Relaxed structures: R-3m GeSb2Te4(0001) on P-3m1 Ag2BaS2(0001)

1 cell of GeSb2Te4(0001) on 1 of Ag2BaS2(0001), with [11-20] along [11-20]; the film is strained by +2.2% and +2.2% in the plane and −2.5% along its normal. The learned potential PET-MAD placed the film on the substrate, for up to three pairs of terminations. DFT then relaxed up to 6 Å on each side of the interface, with the rest of the substrate held and the rest of the film rigid, and the same atoms of each slab alone.

The interface (8 Ag, 4 Ba, 2 Ge, 8 S, 4 Sb and 8 Te atoms), relaxed in r2SCAN+rVV10:
34
Lattice="4.3526 0 0 -2.1763 3.7695 0 0 0 67.2" pbc="T T F"
Ag 2.178 1.256 6.919
S 0.001 2.513 7.392
Ba 0.002 0 9.321
S 2.179 1.255 11.164
Ag 0 2.513 12.048
Ag 2.176 1.256 13.828
S 0 2.513 14.696
Ba 0 0 16.539
S 2.176 1.256 18.382
Ag 0 2.513 19.251
Ag 2.176 1.256 21.031
S 0 2.513 21.899
Ba 0 0 23.742
S 2.176 1.256 25.585
Ag 0 2.513 26.453
Ag 2.176 1.256 28.233
S 0 2.507 29.104
Ba 2.176 3.761 30.95
S 2.176 1.246 32.853
Ag 0.01 2.514 33.492
Te -0.106 2.322 36.326
Sb 2.033 3.581 37.994
Te 2.075 1.07 39.951
Ge -0.127 2.334 41.609
Te 2.05 3.589 43.269
Sb 2.049 1.078 45.236
Te -0.127 2.333 46.891
Te 2.051 3.588 49.733
Sb 2.05 1.076 51.388
Te -0.126 2.332 53.356
Ge 2.049 3.591 55.016
Te 2.052 1.078 56.645
Sb -0.121 2.336 58.621
Te 2.053 3.589 60.278

The strained slab of R-3m GeSb2Te4(0001) alone (2 Ge, 4 Sb and 8 Te atoms), relaxed in r2SCAN+rVV10:
14
Lattice="4.3526 0 0 -2.1763 3.7695 0 0 0 38.4" pbc="T T F"
Te -0.096 2.301 7.216
Sb 2.04 3.582 8.876
Te 2.082 1.043 10.838
Ge -0.12 2.315 12.493
Te 2.057 3.569 14.153
Sb 2.056 1.058 16.12
Te -0.119 2.313 17.774
Te 2.058 3.568 20.617
Sb 2.057 1.057 22.272
Te -0.119 2.312 24.239
Ge 2.057 3.571 25.9
Te 2.059 1.058 27.529
Sb -0.114 2.316 29.505
Te 2.061 3.57 31.162
